Relaxed structures from a DFT study of Sc on Si's site in Si (Fd-3m)

They can include metastable forms and reference structures, such as a clean host or a free molecule. Learned potentials proposed many of the starting structures, and made any amorphous part.

A periodic cell (ScSi255, charge +1), relaxed in HSE06:
256
Lattice="-10.8781 10.8781 10.8781 10.8781 -10.8781 10.8781 10.8781 10.8781 -10.8781" pbc="T T T"
Si 9.529 9.527 -9.516
Si 10.882 8.159 -8.159
Si 8.16 10.879 -8.158
Si 6.799 9.519 -6.801
Si 5.441 5.438 -5.436
Si 16.306 5.443 -5.43
Si 8.153 8.149 -5.449
Si 13.597 8.156 -5.441
Si 4.087 4.085 -4.064
Si 6.8 6.796 -4.077
Si 12.239 6.77 -4.105
Si 4.077 9.519 -4.078
Si 9.525 9.499 -4.097
Si 6.793 12.242 -4.084
Si 4.085 14.966 -4.08
Si 10.87 8.112 -2.758
Si 8.127 10.828 -2.75
Si 5.439 2.715 -2.715
Si 16.3 2.72 -2.7
Si 2.715 5.441 -2.712
Si 8.155 5.428 -2.722
Si 13.593 5.432 -2.722
Si 5.428 8.149 -2.724
Si 2.72 10.879 -2.717
Si 5.447 13.599 -2.712
Si 1.359 4.077 -1.355
Si 6.798 4.072 -1.357
Si 12.237 4.074 -1.358
Si 17.676 4.076 -1.353
Si 4.074 6.794 -1.353
Si 9.513 6.785 -1.364
Si 14.965 6.784 -1.366
Si 12.244 9.446 -1.42
Si 6.78 9.499 -1.352
Si 9.506 12.131 -1.371
Si 4.079 12.241 -1.36
Si 14.947 1.357 -1.348
Si 1.362 9.527 -1.348
Si 0.006 0.002 0.001
Si 16.315 0 0.005
Si 2.716 2.712 0.001
Si 8.158 2.715 0.001
Si 13.594 2.719 0.007
Si 0 5.438 0.004
Si 5.422 5.419 0
Si 10.875 5.432 -0.002
Si 16.317 5.435 0.004
Si 8.119 8.112 -0.007
Si 13.596 8.137 -0.019
Si 2.718 8.159 0.005
Si 10.915 10.661 0.038
Si 0 10.88 0.007
Si 5.435 10.879 0
Si 2.718 13.606 -0.008
Si 0.003 16.316 0.001
Si 4.078 -1.36 1.359
Si 14.956 -1.36 1.363
Si 1.355 1.363 1.362
Si 6.798 1.356 1.359
Si 12.233 1.357 1.356
Si 17.676 1.36 1.364
Si 4.069 4.067 1.363
Si 9.519 4.074 1.36
Si 14.958 4.078 1.365
Si 1.358 6.798 1.364
Si 6.772 6.77 1.362
Si 12.233 6.794 1.356
Si 9.457 9.446 1.367
Si -1.36 9.516 1.365
Si 4.078 9.518 1.363
Si 1.361 12.242 1.356
Si 6.8 12.224 1.373
Si -1.356 14.955 1.36
Si 4.079 14.957 1.356
Si 1.363 17.676 1.359
Si 5.436 -2.718 2.723
Si 10.877 -2.717 2.718
Si 16.319 -2.718 2.719
Si 2.717 0.001 2.719
Si 8.16 -0.001 2.718
Si 13.595 0 2.718
Si -0.009 2.727 2.719
Si 5.437 2.715 2.719
Si 10.884 2.719 2.717
Si 16.32 2.72 2.726
Si 2.717 5.437 2.721
Si 8.156 5.432 2.716
Si 13.594 5.439 2.717
Si 10.858 8.137 2.719
Si -0.002 8.154 2.726
Si 5.436 8.155 2.72
Si 2.718 10.88 2.718
Si 8.159 10.868 2.729
Si 0 13.59 2.717
Si 5.435 13.597 2.718
Si -2.713 16.319 2.716
Si 2.72 16.315 2.718
Si 9.525 -4.062 4.098
Si 14.963 -4.077 4.086
Si 1.362 -1.36 4.079
Si 6.799 -1.358 4.078
Si 12.24 -1.36 4.079
Si -1.361 1.363 4.08
Si 4.078 1.356 4.079
Si 9.529 1.357 4.07
Si 14.956 1.36 4.079
Si -4.081 4.088 4.086
Si 1.355 4.079 4.08
Si 6.802 4.073 4.075
Si 12.242 4.078 4.081
Si -1.37 6.799 4.086
Si 4.077 6.797 4.078
Si 9.511 6.784 4.088
Si 1.358 9.518 4.079
Si 6.795 9.512 4.085
Si -1.36 12.232 4.081
Si 4.078 12.234 4.079
Si 1.362 14.945 4.07
Si 6.78 14.949 4.098
Si -4.066 14.963 4.088
Si -1.354 17.672 4.075
Si 4.076 17.676 4.078
Si 9.457 12.231 4.151
Si 8.153 -2.71 5.448
Si 13.596 -2.718 5.442
Si -0.001 0.001 5.436
Si 5.441 0 5.437
Si 10.882 0 5.438
Si 16.314 -0.004 5.437
Si -2.713 2.721 5.448
Si 2.717 2.719 5.437
Si 8.177 2.72 5.423
Si 13.603 2.72 5.443
Si -0.003 5.431 5.448
Si 5.447 5.443 5.429
Si 10.881 5.435 5.44
Si -2.737 8.166 5.431
Si 2.722 8.16 5.437
Si 8.159 8.155 5.443
Si -0.002 10.871 5.443
Si 5.436 10.878 5.442
Si -2.716 13.594 5.44
Si 2.718 13.593 5.438
Si -0.001 16.297 5.423
Si 10.87 -5.401 5.485
Si 10.858 10.878 5.461
Si 8.119 13.604 5.485
Si 9.513 -6.795 6.813
Si 6.8 -4.082 6.802
Si 12.239 -4.054 6.827
Si 4.085 -1.366 6.796
Si 9.524 -1.356 6.803
Si 1.372 1.346 6.801
Si 6.826 1.357 6.773
Si 12.241 1.36 6.799
Si -1.351 4.069 6.826
Si 4.097 4.071 6.781
Si 9.524 4.076 6.799
Si -4.084 6.802 6.795
Si 1.354 6.803 6.794
Si 6.801 6.796 6.801
Si 12.234 6.829 6.768
Si -1.37 9.511 6.798
Si 4.077 9.52 6.8
Si 9.511 9.509 6.814
Si -4.111 12.241 6.768
Si 1.358 12.234 6.799
Si 6.772 12.235 6.827
Si -1.358 14.95 6.799
Si 4.074 14.951 6.803
Si 5.484 2.726 8.12
Si 2.768 5.469 8.128
Si 13.597 5.459 8.138
Si -5.448 8.166 8.142
Si -2.741 10.877 8.138
Si 10.875 -8.157 8.165
Si 8.155 -5.437 8.169
Si 5.441 -2.723 8.16
Si 10.877 -2.704 8.178
Si 2.728 -0.01 8.16
Si 8.165 0.003 8.157
Si 0.026 2.693 8.189
Si 10.881 2.718 8.159
Si -2.719 5.437 8.16
Si 8.169 5.441 8.156
Si -0.003 8.149 8.166
Si 5.447 8.168 8.154
Si 10.881 8.157 8.163
Si 2.717 10.877 8.161
Si 8.156 10.881 8.166
Si 0 13.593 8.159
Si 9.519 -9.519 9.523
Si 9.52 -4.08 9.525
Si 6.813 -1.369 9.512
Si 4.15 1.352 9.458
Si 9.522 1.359 9.52
Si -4.053 4.069 9.528
Si 1.465 4.09 9.507
Si 6.812 4.083 9.514
Si 12.239 4.092 9.505
Si -6.793 6.799 9.509
Si -1.351 6.771 9.528
Si 4.097 6.816 9.526
Si 9.524 6.798 9.521
Si -9.514 9.516 9.52
Si -4.081 9.512 9.509
Si 1.355 9.518 9.518
Si 6.802 9.522 9.525
Si -6.798 12.232 9.52
Si -1.374 12.235 9.505
Si 8.158 -8.16 10.882
Si 8.162 -2.721 10.882
Si 5.46 0 10.86
Si -2.69 2.692 10.905
Si 2.935 2.681 10.917
Si 8.164 2.721 10.876
Si -5.431 5.431 10.876
Si 0.026 5.408 10.905
Si 5.484 5.477 10.871
Si -2.713 8.149 10.876
Si -8.153 8.154 10.878
Si 2.717 8.161 10.878
Si 8.177 8.174 10.878
Si -5.436 10.871 10.878
Si -0.009 10.878 10.87
Sc 0.426 2.292 11.305
Si 9.504 -6.786 12.24
Si 6.767 -4.049 12.235
Si 4 -1.282 12.188
Si 6.802 1.363 12.234
Si 4.15 4.139 12.245
Si -4.085 6.803 12.233
Si 6.826 6.824 12.24
Si -1.361 9.518 12.234
Si -1.371 4.09 12.345
Si 1.372 6.797 12.251
Si 2.575 0.144 13.454
Si 8.137 -5.419 13.598
Si 5.384 -2.666 13.578
Si 8.157 0.002 13.595
Si 5.46 2.738 13.597
Si 2.728 5.437 13.607
Si -2.751 5.469 13.647
Si 0.038 2.68 13.814
Si 4.062 -4.055 14.941
Si 1.309 -1.282 14.88
Si 6.773 -1.344 14.941
Si 4.001 1.409 14.88
Si 1.366 4.139 15.029
Si 5.43 -5.423 16.309
Si 2.698 -2.666 16.263
Si 5.384 0.02 16.263
Si 2.718 2.738 16.339
Si 4.062 -1.344 17.652
Si 1.355 1.363 17.682
Si 2.716 0.002 19.037

A periodic cell (ScSi255, net moment 1 μB), relaxed in r2SCAN:
256
Lattice="-10.8885 10.8885 10.8885 10.8885 -10.8885 10.8885 10.8885 10.8885 -10.8885" pbc="T T T"
Si 9.54 9.539 -9.525
Si 10.892 8.166 -8.166
Si 8.168 10.891 -8.165
Si 6.805 9.529 -6.807
Si 8.162 8.159 -5.451
Si 5.446 5.44 -5.441
Si 16.324 5.447 -5.438
Si 13.61 8.162 -5.447
Si 4.086 4.082 -4.076
Si 14.966 4.079 -4.079
Si 6.805 6.802 -4.082
Si 12.249 6.772 -4.113
Si 4.081 9.529 -4.082
Si 9.531 9.513 -4.095
Si 6.792 12.251 -4.096
Si 4.09 14.98 -4.081
Si 10.887 8.119 -2.765
Si 8.133 10.857 -2.755
Si 16.313 2.723 -2.7
Si 2.719 5.445 -2.718
Si 8.164 5.436 -2.723
Si 13.607 5.44 -2.723
Si 5.436 8.159 -2.725
Si 2.723 10.891 -2.719
Si 5.454 13.612 -2.714
Si 1.359 4.081 -1.359
Si 6.803 4.076 -1.36
Si 12.248 4.08 -1.359
Si 17.692 4.082 -1.354
Si 4.078 6.8 -1.357
Si 9.523 6.795 -1.364
Si 14.974 6.797 -1.361
Si 12.261 9.449 -1.425
Si 6.792 9.513 -1.356
Si 9.515 12.144 -1.372
Si 4.085 12.252 -1.361
Si 14.959 1.359 -1.347
Si 1.362 9.539 -1.347
Si 0.007 0.003 -0.001
Si 16.331 0 0.004
Si 2.718 2.713 -0.001
Si 8.166 2.719 0.001
Si 13.606 2.723 0.008
Si -0.001 5.443 0.003
Si 5.424 5.422 -0.001
Si 10.887 5.442 0
Si 8.123 8.119 -0.001
Si 2.721 8.166 0.004
Si 10.855 10.644 -0.032
Si -0.002 10.891 0.008
Si 5.443 10.889 0
Si 2.721 13.617 -0.007
Si 0.002 16.331 0.001
Si 4.078 -1.357 1.36
Si 14.971 -1.362 1.364
Si 1.355 1.365 1.362
Si 6.805 1.357 1.36
Si 12.244 1.359 1.356
Si 17.693 1.362 1.365
Si 4.071 4.069 1.363
Si 9.528 4.08 1.36
Si 14.972 4.085 1.367
Si 1.359 6.804 1.365
Si 6.774 6.772 1.362
Si 12.246 6.808 1.358
Si 9.463 9.449 1.374
Si -1.364 9.526 1.367
Si 4.083 9.527 1.364
Si 6.808 12.237 1.374
Si 1.361 12.254 1.356
Si -1.36 14.969 1.36
Si 4.085 14.971 1.358
Si 1.364 17.693 1.36
Si 5.435 -2.715 2.724
Si 10.888 -2.722 2.722
Si 16.336 -2.72 2.722
Si 2.717 0.004 2.722
Si 8.168 -0.002 2.72
Si 13.605 0 2.718
Si -0.008 2.729 2.722
Si 5.443 2.718 2.722
Si 10.896 2.723 2.719
Si 16.336 2.724 2.728
Si 2.719 5.441 2.724
Si 8.165 5.44 2.72
Si 13.609 5.45 2.721
Si -0.003 8.162 2.728
Si 5.441 8.162 2.722
Si 10.884 8.159 2.731
Si 2.721 10.892 2.718
Si 8.165 10.878 2.732
Si -0.002 13.602 2.719
Si 5.443 13.61 2.722
Si -2.72 16.333 2.72
Si 2.723 16.329 2.72
Si 9.531 -4.071 4.098
Si 14.977 -4.08 4.09
Si 1.362 -1.362 4.084
Si 6.805 -1.36 4.081
Si 12.251 -1.362 4.083
Si -1.362 1.364 4.086
Si 4.082 1.358 4.084
Si 9.54 1.359 4.072
Si 14.966 1.362 4.079
Si -4.082 4.091 4.091
Si 1.357 4.082 4.086
Si 6.809 4.079 4.079
Si 12.255 4.085 4.085
Si -1.37 6.803 4.091
Si 4.08 6.804 4.082
Si 9.527 6.797 4.087
Si 1.359 9.531 4.079
Si 6.801 9.52 4.09
Si -1.364 12.243 4.085
Si 4.083 12.247 4.083
Si -4.077 14.971 4.087
Si 1.362 14.957 4.072
Si 6.792 14.966 4.098
Si -1.358 17.689 4.079
Si 4.081 17.693 4.081
Si 9.463 12.236 4.161
Si 13.61 -2.72 5.449
Si -0.001 0 5.444
Si 5.447 -0.001 5.442
Si 10.892 0 5.444
Si 16.324 -0.002 5.436
Si 2.721 2.721 5.444
Si 8.187 2.723 5.425
Si 13.616 2.724 5.448
Si 5.45 5.447 5.437
Si 10.891 5.443 5.445
Si -2.738 8.172 5.438
Si 2.723 8.174 5.436
Si 8.169 8.163 5.447
Si -0.003 10.882 5.448
Si 5.441 10.888 5.448
Si -2.723 13.606 5.445
Si 2.721 13.606 5.444
Si -0.002 16.31 5.425
Si 10.887 -5.402 5.491
Si 8.162 -2.715 5.451
Si -2.715 2.724 5.455
Si -0.003 5.435 5.455
Si 10.884 10.879 5.451
Si 8.123 13.611 5.491
Si 9.523 -6.802 6.815
Si 6.805 -4.085 6.809
Si 12.249 -4.054 6.838
Si 4.089 -1.368 6.802
Si 9.53 -1.357 6.81
Si 1.372 1.348 6.809
Si 6.837 1.36 6.775
Si 12.252 1.362 6.806
Si -1.347 4.067 6.839
Si 4.097 4.078 6.793
Si 9.534 4.082 6.804
Si -4.084 6.805 6.805
Si 1.358 6.817 6.793
Si 6.808 6.804 6.807
Si 12.251 6.832 6.778
Si -1.37 9.519 6.808
Si 4.08 9.529 6.806
Si 9.527 9.523 6.813
Si -4.111 12.246 6.778
Si 1.359 12.246 6.806
Si 6.774 12.249 6.838
Si -1.361 14.964 6.804
Si 5.49 2.722 8.124
Si 2.752 5.476 8.134
Si 13.608 5.461 8.149
Si -2.74 10.889 8.149
Si 10.887 -8.167 8.168
Si 8.164 -5.444 8.175
Si 5.446 -2.726 8.17
Si 10.887 -2.704 8.188
Si 2.731 -0.011 8.166
Si 8.169 0.002 8.166
Si 0.03 2.691 8.208
Si 10.89 2.721 8.167
Si -2.718 5.438 8.172
Si 8.174 5.445 8.165
Si -5.452 8.172 8.151
Si -0.003 8.155 8.175
Si 5.45 8.173 8.163
Si 10.891 8.165 8.167
Si 2.719 10.887 8.169
Si 8.165 10.891 8.17
Si -5.444 13.606 8.167
Si -0.001 13.607 8.167
Si 9.528 -9.527 9.53
Si 9.527 -4.082 9.535
Si 6.812 -1.365 9.528
Si 4.16 1.348 9.464
Si 9.529 1.361 9.529
Si -4.051 4.067 9.543
Si 1.465 4.094 9.516
Si 6.814 4.086 9.524
Si 12.251 4.094 9.517
Si -6.799 6.803 9.519
Si -1.347 6.771 9.543
Si 4.097 6.817 9.532
Si 9.534 6.806 9.528
Si -9.522 9.526 9.525
Si -4.082 9.519 9.519
Si 1.357 9.525 9.528
Si 6.809 9.531 9.531
Si -6.805 12.243 9.525
Si -1.373 12.246 9.517
Si 8.166 -8.167 10.891
Si 5.444 -5.445 10.892
Si 2.73 -2.729 10.885
Si 8.166 -2.724 10.892
Si 5.45 -0.009 10.885
Si -2.681 2.691 10.919
Si 8.167 2.722 10.888
Si 2.965 2.754 10.856
Si -5.434 5.435 10.886
Si 0.03 5.402 10.919
Si 5.49 5.486 10.888
Si -8.161 8.162 10.886
Si -2.715 8.155 10.886
Si 2.721 8.166 10.889
Si 8.187 8.185 10.888
Si -5.441 10.882 10.886
Si -0.008 10.888 10.881
Sc 0.55 2.17 11.44
Si 3.995 -1.275 12.246
Si 6.802 1.363 12.247
Si -4.097 6.817 12.247
Si -1.362 9.525 12.246
Si 9.516 -6.795 12.252
Si 6.777 -4.056 12.252
Si 4.16 4.146 12.262
Si 1.372 6.801 12.262
Si 6.837 6.835 12.25
Si -1.373 4.094 12.355
Si 2.521 0.2 13.41
Si 8.148 -5.428 13.609
Si 5.393 -2.672 13.586
Si 8.159 0 13.61
Si 5.45 2.725 13.619
Si 2.731 5.444 13.621
Si -2.756 5.476 13.641
Si -0.033 2.754 13.854
Si 1.356 -1.275 14.885
Si 3.995 1.364 14.885
Si 4.072 -4.058 14.961
Si 6.779 -1.351 14.961
Si 1.373 4.146 15.05
Si 5.437 -5.43 16.326
Si 2.697 -2.672 16.283
Si 5.393 0.024 16.282
Si 2.73 2.725 16.339
Si 4.072 -1.351 17.669
Si 1.357 1.363 17.691
Si 2.72 0 19.049

A periodic cell (ScSi255, net moment 1 μB), relaxed in HSE06:
256
Lattice="-10.8781 10.8781 10.8781 10.8781 -10.8781 10.8781 10.8781 10.8781 -10.8781" pbc="T T T"
Si 10.876 8.158 -8.158
Si 9.519 6.796 -6.798
Si 6.83 9.493 -6.782
Si 12.236 9.517 -6.799
Si 9.518 12.233 -6.803
Si 5.437 5.412 -5.413
Si 10.879 5.438 -5.439
Si 8.185 8.159 -5.413
Si 5.459 10.852 -5.427
Si 4.078 4.06 -4.062
Si 9.519 4.078 -4.079
Si 14.956 4.096 -4.097
Si 6.802 6.795 -4.079
Si 12.237 6.8 -4.079
Si 4.08 9.517 -4.068
Si 9.536 9.518 -4.062
Si 6.802 12.239 -4.076
Si 4.087 14.988 -4.048
Si 5.437 2.707 -2.709
Si 16.315 2.745 -2.746
Si 2.72 5.435 -2.716
Si 8.159 5.437 -2.717
Si 13.598 5.442 -2.723
Si 5.444 8.152 -2.716
Si 10.889 8.159 -2.708
Si 2.72 10.877 -2.712
Si 8.162 10.876 -2.716
Si 5.44 13.597 -2.715
Si 2.714 16.334 -2.702
Si 4.077 1.353 -1.353
Si 1.359 4.079 -1.358
Si 6.796 4.078 -1.36
Si 12.236 4.082 -1.364
Si 4.078 6.797 -1.359
Si 9.518 6.801 -1.36
Si 1.358 9.517 -1.356
Si 6.799 9.519 -1.359
Si 4.08 12.239 -1.356
Si 1.359 14.958 -1.356
Si 5.437 -0.004 0.002
Si 21.754 0 0
Si 2.718 2.718 0.002
Si 8.153 2.719 -0.001
Si 13.622 2.731 -0.02
Si 0.011 5.449 0.002
Si 5.437 5.438 0.001
Si 10.877 5.443 -0.001
Si 2.723 8.16 0.002
Si 8.158 8.159 0.001
Si -0.001 10.877 0.002
Si 5.436 10.874 0.002
Si 2.719 13.597 0.003
Si 8.147 13.585 0.002
Si -0.002 16.316 0.001
Si 5.437 16.316 0.001
Si 12.175 1.422 1.304
Si 17.708 1.376 1.335
Si 4.077 -1.359 1.361
Si 1.357 1.359 1.359
Si 6.795 1.361 1.359
Si -1.342 4.096 1.36
Si 4.077 4.079 1.36
Si 9.487 4.11 1.352
Si 14.958 4.09 1.359
Si 1.366 6.805 1.362
Si 6.788 6.809 1.359
Si 12.236 6.802 1.359
Si -1.361 9.518 1.362
Si 4.077 9.519 1.362
Si 9.517 9.52 1.36
Si 1.364 12.233 1.361
Si 6.791 12.231 1.362
Si -1.348 14.945 1.362
Si 4.078 14.957 1.362
Si 1.357 17.676 1.36
Sc 14.746 -1.152 1.569
Si 5.437 -2.718 2.716
Si 2.716 -0.002 2.718
Si 8.15 -0.001 2.719
Si 19.033 -0.002 2.718
Si 0 2.72 2.72
Si 5.436 2.719 2.72
Si 16.337 2.731 2.694
Si 10.837 2.76 2.719
Si -2.716 5.442 2.718
Si 2.719 5.439 2.721
Si 13.598 5.446 2.719
Si 8.141 5.456 2.725
Si 0 8.16 2.72
Si 5.434 8.163 2.723
Si 10.877 8.161 2.72
Si -2.721 10.879 2.719
Si 2.72 10.876 2.722
Si 8.157 10.877 2.721
Si 0.007 13.59 2.72
Si 5.437 13.596 2.721
Si -2.705 16.301 2.716
Si 2.718 16.317 2.719
Si 13.206 0.391 3.111
Si 4.077 -4.073 4.073
Si 6.795 -1.361 4.081
Si 12.175 -1.416 4.142
Si 4.077 1.355 4.075
Si 9.513 1.356 4.076
Si 15.013 1.422 4.142
Si -4.076 4.082 4.081
Si 1.359 4.077 4.079
Si 6.795 4.08 4.079
Si 12.241 4.084 4.076
Si -1.36 6.8 4.08
Si 4.078 6.798 4.081
Si 9.517 6.802 4.079
Si 1.359 9.517 4.081
Si 6.798 9.518 4.081
Si -1.359 12.236 4.079
Si 4.079 12.237 4.081
Si -4.078 14.956 4.08
Si 1.36 14.955 4.079
Si 6.797 14.957 4.08
Si 5.437 -5.429 5.427
Si 2.718 -2.719 5.438
Si 8.153 -2.722 5.439
Si 0 0 5.44
Si 5.436 -0.001 5.439
Si -2.717 2.716 5.437
Si 2.719 2.711 5.432
Si 8.156 2.72 5.44
Si -5.438 5.443 5.439
Si -0.001 5.438 5.438
Si 5.438 5.438 5.441
Si 10.877 5.44 5.44
Si -2.731 8.159 5.427
Si 2.718 8.158 5.441
Si 8.159 8.159 5.441
Si -0.001 10.878 5.438
Si 5.439 10.878 5.441
Si -2.719 13.596 5.439
Si 2.719 13.598 5.438
Si 13.622 -2.74 5.451
Si 10.837 -0.002 5.48
Si 13.598 2.76 5.48
Si 9.519 -6.799 6.798
Si 6.796 -4.08 6.799
Si 12.236 -4.084 6.802
Si 4.077 -1.36 6.799
Si 9.487 -1.369 6.83
Si 1.359 1.358 6.798
Si 6.795 1.359 6.8
Si 12.241 1.356 6.804
Si -1.36 4.078 6.798
Si 4.077 4.066 6.787
Si 9.518 4.079 6.799
Si -4.079 6.801 6.799
Si 1.358 6.796 6.798
Si 6.797 6.799 6.8
Si 12.237 6.802 6.8
Si -6.8 9.52 6.799
Si -1.377 9.518 6.781
Si 4.08 9.517 6.801
Si 9.53 9.52 6.787
Si -4.081 12.238 6.799
Si 1.363 12.233 6.799
Si 6.8 12.238 6.799
Si 2.723 5.423 8.143
Si -0.027 8.159 8.132
Si 8.173 10.873 8.144
Si 10.878 -8.159 8.158
Si 8.159 -5.438 8.157
Si 5.437 -2.719 8.158
Si 10.877 -2.722 8.163
Si 2.719 0.001 8.16
Si 8.141 0.004 8.176
Si 0 2.718 8.158
Si 5.438 2.721 8.158
Si 10.877 2.72 8.161
Si -2.722 5.437 8.157
Si 8.157 5.439 8.16
Si -5.441 8.159 8.158
Si 5.439 8.158 8.161
Si 10.876 8.159 8.158
Si -8.161 10.877 8.16
Si -2.723 10.876 8.155
Si 2.721 10.876 8.162
Si 0.002 13.594 8.156
Si 9.518 -9.518 9.517
Si 6.802 -6.799 9.515
Si 4.078 -4.079 9.518
Si 9.518 -4.08 9.521
Si 1.366 -1.358 9.525
Si 6.788 -1.362 9.529
Si -1.36 1.36 9.52
Si 4.078 1.361 9.518
Si 9.517 1.359 9.522
Si -4.079 4.078 9.521
Si 1.358 4.078 9.516
Si 6.797 4.079 9.52
Si -6.798 6.809 9.529
Si -1.361 6.795 9.515
Si 4.077 6.777 9.498
Si 9.517 6.799 9.52
Si -4.081 9.519 9.518
Si 1.342 9.493 9.487
Si 6.818 9.52 9.498
Si 12.235 9.518 9.518
Si -1.363 12.239 9.514
Si 4.104 12.254 9.487
Si 2.659 8.087 10.807
Si 5.508 10.937 10.809
Si 8.185 -8.133 10.88
Si 5.444 -5.436 10.873
Si 2.722 -2.719 10.881
Si 8.158 -2.719 10.88
Si 0 0 10.88
Si 5.434 0.003 10.883
Si 2.719 2.721 10.878
Si 8.159 2.721 10.879
Si -0.027 5.411 10.88
Si 5.439 5.441 10.878
Si -8.163 8.163 10.883
Si -2.724 8.153 10.873
Si 8.156 8.158 10.878
Si -0.013 10.852 10.858
Si 6.799 -4.079 12.239
Si 4.077 -1.358 12.239
Si 1.359 1.361 12.238
Si 6.798 1.361 12.238
Si -1.377 4.06 12.239
Si 4.08 4.08 12.237
Si -4.081 6.797 12.239
Si 1.342 6.767 12.213
Si 6.819 6.777 12.24
Si -1.372 9.517 12.237
Si 9.516 9.517 12.237
Si 5.436 -2.719 13.594
Si 2.72 0.002 13.596
Si -0.001 2.718 13.598
Si 5.439 2.721 13.598
Si -2.723 5.435 13.597
Si 2.721 5.442 13.596
Si -0.013 8.138 13.572
Si 5.509 8.087 13.657
Si 4.079 -4.076 14.959
Si 1.364 -1.359 14.953
Si 6.791 -1.358 14.951
Si -1.359 1.359 14.957
Si 4.079 1.361 14.957
Si 1.363 4.079 14.953
Si -1.363 6.794 14.959
Si 4.104 6.767 14.975
Si 2.719 -2.718 16.318
Si 0.007 0 16.31
Si 5.437 0 16.316
Si -2.72 2.719 16.316
Si 2.719 2.718 16.318
Si 0.002 5.436 16.315
Si 1.36 1.359 17.676
